Relaxed structures: P2/c InNbO4(110) on P-62m NaO(10-10)

2 cells of InNbO4(110) on 3 of NaO(10-10), with [1-10] along [1-213]; the film is strained by +4.1% and −0.3% in the plane and −1.6% along its normal. The learned potential PET-MAD placed the film on the substrate, for up to three pairs of terminations. DFT then relaxed up to 6 Å on each side of the interface, with the rest of the substrate held and the rest of the film rigid, and the same atoms of each slab alone.

The interface (20 In, 72 Na, 20 Nb and 152 O atoms), relaxed in r2SCAN+rVV10:
264
Lattice="4.4 6.1055 0 -8.8 6.1055 0 0 0 53.76" pbc="T T F"
Na -2.2 4.462 7.216
Na 2.2 4.462 7.216
Na -2.2 10.568 7.216
O -8.051 6.067 7.416
O -5.159 6.072 7.431
O -3.651 6.067 7.416
O -0.759 6.072 7.431
O 0.749 6.067 7.416
O 3.641 6.072 7.431
Na -0.001 2.004 7.461
Na -4.401 8.11 7.461
Na -0.001 8.11 7.461
O -2.965 3.062 8.984
O -1.442 3.068 8.979
O 1.435 3.062 8.984
O -5.842 9.173 8.979
O -2.965 9.168 8.984
O -1.442 9.173 8.979
Na -4.401 4.878 9.145
Na -0.001 4.878 9.145
Na -6.604 6.925 9.063
Na -2.203 6.925 9.063
Na 2.196 6.925 9.063
Na -4.401 10.984 9.145
Na -0.001 2.133 10.647
Na -4.401 8.239 10.647
Na -0.001 8.239 10.647
O -8.033 6.117 10.864
O -5.167 6.115 10.868
O -3.633 6.117 10.864
O -0.767 6.115 10.868
O 0.767 6.117 10.864
O 3.633 6.115 10.868
Na -2.2 4.172 11.008
Na 2.2 4.172 11.008
Na -2.2 10.277 11.008
Na -6.6 7.222 12.43
Na -2.2 7.222 12.43
Na 2.2 7.222 12.43
O -3.628 3.053 12.602
O -0.772 3.053 12.602
O 0.772 3.053 12.602
O -5.172 9.158 12.602
O -3.628 9.158 12.602
O -0.772 9.158 12.602
Na -4.4 5.189 12.778
Na 0 5.189 12.778
Na -4.4 11.295 12.778
Na 0 1.832 14.365
Na -2.2 3.872 14.365
Na 2.2 3.872 14.365
O -7.362 6.106 14.365
O -5.838 6.106 14.365
O -2.962 6.105 14.365
O -1.438 6.105 14.365
O 1.438 6.105 14.365
O 2.962 6.105 14.365
Na -4.4 7.938 14.365
Na 0 7.938 14.365
Na -2.2 9.977 14.365
Na -4.4 5.189 15.951
Na 0 5.189 15.951
Na -4.4 11.295 15.951
O -3.628 3.053 16.127
O -0.772 3.053 16.127
O 0.772 3.053 16.127
O -5.172 9.158 16.127
O -3.628 9.158 16.127
O -0.772 9.158 16.127
Na -6.6 7.222 16.299
Na -2.2 7.222 16.299
Na 2.2 7.222 16.299
Na -2.2 4.17 17.718
Na 2.2 4.17 17.718
Na -2.2 10.275 17.718
O -8.028 6.106 17.89
O -5.172 6.106 17.89
O -3.628 6.106 17.89
O -0.772 6.105 17.89
O 0.772 6.105 17.89
O 3.628 6.105 17.89
Na 0 2.137 18.065
Na -4.4 8.242 18.065
Na 0 8.242 18.065
O -2.962 3.053 19.652
O -1.438 3.053 19.652
O 1.438 3.053 19.652
Na -4.4 4.885 19.652
Na 0 4.885 19.652
Na -6.6 6.925 19.652
Na -2.2 6.924 19.652
Na 2.2 6.924 19.652
O -5.838 9.158 19.652
O -2.962 9.158 19.652
O -1.438 9.158 19.652
Na -4.4 10.991 19.652
Na 0 2.137 21.239
Na -4.4 8.242 21.239
Na 0 8.242 21.239
O -8.028 6.106 21.415
O -5.172 6.106 21.415
O -3.628 6.106 21.415
O -0.772 6.105 21.415
O 0.772 6.105 21.415
O 3.628 6.105 21.415
Na -2.2 4.17 21.587
Na 2.2 4.17 21.587
Na -2.2 10.275 21.587
Na 2.224 7.308 22.928
Na -6.597 7.198 23.002
O -3.634 3.05 23.1
Na -2.103 7.244 23.077
O 0.782 3.021 23.153
O -0.745 3.104 23.206
O -5.145 9.14 23.238
O -3.618 9.169 23.164
O -0.76 9.16 23.203
Na -4.389 11.327 23.331
Na -4.254 5.146 23.443
Na -0.101 5.255 23.449
Na 2.114 4.022 24.67
O 1.517 6.154 24.704
Na -4.245 7.736 24.83
Na -2.166 9.982 24.84
O 3.008 6.165 24.917
Na -0.144 1.921 24.997
O -5.814 6.04 25.035
O -2.798 6.014 25.018
O -7.339 6.118 24.955
Na 0.318 8.051 24.982
O -1.394 6.53 25.295
Na -1.623 4.401 26.077
Na -4.465 11.065 26.275
Na -6.535 7.642 26.427
O -3.518 9.018 26.41
O 0.902 3.493 26.558
O -2.723 2.45 26.799
O 2.359 3.763 26.897
Na 1.544 5.975 26.935
O -4.035 3.146 27.04
Na -4.127 5.586 27.146
Na -1.75 7.994 27.242
O -4.208 8.017 27.285
O -3.932 10.857 28.391
O -2.36 4.572 28.462
O -7.011 7.551 28.595
Na 0.403 3.27 28.691
O 0.377 7.072 28.66
In -5.279 9.137 28.726
Nb -3.072 2.667 28.867
Nb -7.285 5.896 29.348
O -1.37 2.124 29.421
O -5.537 5.266 29.41
In -1.226 5.965 29.396
O -2.275 7.74 29.576
O 2.249 4.437 29.689
O -3.909 3.051 30.563
O -4.722 8.251 30.724
O -0.254 4.851 30.822
O -8.415 6.146 30.837
In -4.831 4.819 31.323
Nb -2.849 8.016 31.309
In -0.642 1.833 31.396
Nb 1.691 4.843 31.376
O -2.945 5.793 31.452
O -2.443 9.85 31.5
O 1.327 2.701 31.625
O 1.933 6.699 31.583
O -6.113 6.338 32.32
O -1.157 7.238 32.275
O -1.832 3.298 32.436
O -5.567 10.299 32.426
Nb -1.42 5.143 32.632
Nb -5.872 8.187 32.582
In 0.717 8.164 32.594
In -3.646 11.242 32.675
O -3.92 7.973 33.132
O 0.456 4.956 33.191
O -0.217 0.866 33.325
O -4.629 3.907 33.294
O -2.17 5.465 34.32
O -6.57 8.518 34.32
O 1.54 7.491 34.467
O -2.861 10.543 34.467
Nb -0.922 1.214 35.021
Nb -5.322 4.266 35.021
In 1.286 4.276 34.999
In -3.114 7.329 34.999
O -0.583 3.055 35.209
O 3.196 5.193 35.248
O -4.983 6.107 35.209
O -1.203 8.246 35.248
O -3.73 3.603 36.032
O -8.13 6.656 36.032
O 0.051 5.741 36.073
O -4.349 8.794 36.073
In -1.821 4.521 36.281
In -6.221 7.574 36.281
Nb 0.388 7.582 36.261
Nb -4.012 10.635 36.261
O 2.323 7.411 36.814
O -2.077 10.464 36.814
O 1.636 3.333 36.961
O -2.764 6.386 36.961
O -0.31 7.955 37.975
O -4.71 11.008 37.975
O -1.001 3.875 38.123
O -5.401 6.928 38.123
Nb 0.937 3.703 38.676
Nb -3.463 6.756 38.676
In 3.145 6.766 38.655
In -1.255 9.818 38.655
O 0.656 1.577 38.904
O -3.744 4.63 38.904
O 1.276 5.544 38.865
O -3.124 8.597 38.865
O -2.49 2.125 39.729
O -6.89 5.178 39.729
O -1.871 6.093 39.688
O -6.271 9.146 39.688
Nb -2.152 3.966 39.916
Nb -6.552 7.019 39.916
In 0.038 7.011 39.937
In -4.362 10.063 39.937
O -0.217 3.796 40.47
O -4.617 6.848 40.47
O 3.495 5.823 40.617
O -0.905 8.875 40.617
O -2.873 4.352 41.62
O -7.273 7.405 41.62
O 0.874 6.352 41.772
O -3.526 9.405 41.772
In 0.579 3.136 42.302
Nb 2.777 6.146 42.333
In -3.821 6.189 42.302
Nb -1.623 9.199 42.333
O -1.307 1.889 42.537
O -5.707 4.942 42.537
O 2.49 4.019 42.588
O -1.91 7.072 42.588
O -0.646 4.569 43.349
O -5.046 7.621 43.349
O -0.025 8.541 43.333
O -4.425 11.594 43.333
In -2.547 3.382 43.522
In -6.947 6.435 43.522
Nb -0.293 6.409 43.592
Nb -4.692 9.462 43.592
O 0.808 2.089 44.249
O -3.592 5.142 44.249
O 1.637 6.159 44.171
O -2.763 9.212 44.171
O -0.83 6.749 45.303
O -5.23 9.801 45.303
O -1.748 3.076 45.413
O -6.147 6.129 45.413
Nb -0.133 2.395 45.839
Nb -4.533 5.447 45.839
In 2.355 5.248 45.912
In -2.045 8.301 45.912
O -0.723 0.697 46.495
O -5.123 3.749 46.495
O 0.909 3.82 46.56
O -3.491 6.873 46.56

The strained slab of P2/c InNbO4(110) alone (20 In, 20 Nb and 80 O atoms), relaxed in r2SCAN+rVV10:
120
Lattice="4.4 6.1055 0 -8.8 6.1055 0 0 0 32" pbc="T T F"
O 0.404 7.461 6.892
O -3.996 10.514 6.892
O -2.373 4.483 6.964
O -6.773 7.536 6.963
In -1.032 6.026 7.539
In -5.432 9.079 7.539
Nb -2.958 2.783 7.614
Nb -7.358 5.836 7.614
O -1.347 2.104 8.05
O -5.747 5.157 8.05
O 2.149 4.519 8.162
O -2.251 7.572 8.162
O -3.889 3.083 9.208
O -8.289 6.136 9.208
O -0.318 5.113 9.295
O -4.718 8.166 9.295
In -0.54 1.788 9.939
In -4.94 4.841 9.939
Nb 1.613 4.862 9.875
Nb -2.787 7.915 9.875
O 1.346 2.733 10.132
O -3.054 5.786 10.132
O 1.969 6.703 10.118
O -2.431 9.756 10.118
O -1.769 3.286 10.939
O -6.169 6.339 10.939
O -1.169 7.26 10.884
O -5.569 10.313 10.884
Nb -1.454 5.137 11.13
Nb -5.853 8.19 11.13
In 0.748 8.147 11.157
In -3.652 11.2 11.157
O 0.449 4.933 11.693
O -3.951 7.985 11.693
O -0.205 0.825 11.848
O -4.605 3.878 11.848
O -2.168 5.457 12.851
O -6.568 8.509 12.851
O 1.541 7.482 12.998
O -2.859 10.534 12.998
In 1.287 4.267 13.531
In -3.113 7.32 13.531
Nb -0.921 1.205 13.552
Nb -5.321 4.258 13.552
O -0.582 3.046 13.741
O -4.982 6.098 13.741
O 3.198 5.184 13.78
O -1.202 8.237 13.78
O -3.729 3.595 14.563
O 0.052 5.732 14.604
O -8.129 6.647 14.563
O -4.348 8.785 14.604
In -1.82 4.512 14.812
In -6.22 7.565 14.812
Nb 0.39 7.573 14.792
Nb -4.01 10.626 14.792
O 2.325 7.402 15.346
O -2.075 10.455 15.346
O 1.637 3.324 15.493
O -2.763 6.377 15.493
O -0.309 7.946 16.507
O -4.709 10.999 16.507
O -0.999 3.866 16.654
O -5.399 6.919 16.654
Nb 0.939 3.695 17.208
Nb -3.461 6.747 17.208
In 3.147 6.757 17.187
In -1.253 9.81 17.187
O 0.657 1.568 17.435
O -3.742 4.621 17.435
O 1.278 5.535 17.396
O -3.122 8.588 17.396
O -1.869 6.084 18.219
O -6.269 9.137 18.219
O -2.488 2.116 18.26
O -6.888 5.169 18.26
Nb -2.151 3.958 18.448
Nb -6.551 7.01 18.448
In 0.04 7.002 18.468
In -4.36 10.055 18.468
O -0.216 3.787 19.002
O -4.616 6.84 19.002
O 3.497 5.814 19.149
O -0.903 8.867 19.149
O -2.872 4.343 20.152
O -7.272 7.396 20.152
O 0.875 6.343 20.304
O -3.525 9.396 20.304
In 0.58 3.127 20.833
In -3.82 6.18 20.833
Nb 2.778 6.137 20.864
Nb -1.622 9.19 20.864
O -1.305 1.881 21.068
O 2.492 4.01 21.119
O -5.705 4.933 21.068
O -1.908 7.063 21.119
O -0.644 4.56 21.88
O -5.044 7.612 21.88
O -0.024 8.533 21.865
O -4.424 11.585 21.865
In -2.546 3.373 22.054
In -6.946 6.426 22.054
Nb -0.291 6.4 22.124
Nb -4.691 9.453 22.124
O 1.638 6.15 22.702
O -2.762 9.203 22.702
O 0.81 2.081 22.781
O -3.59 5.133 22.781
O -0.829 6.74 23.834
O -5.229 9.793 23.834
O -1.746 3.067 23.945
O -6.146 6.12 23.945
Nb -0.131 2.386 24.371
In 2.357 5.239 24.443
Nb -4.531 5.439 24.371
In -2.043 8.292 24.443
O -0.721 0.688 25.026
O -5.121 3.741 25.026
O 0.911 3.811 25.092
O -3.489 6.864 25.092
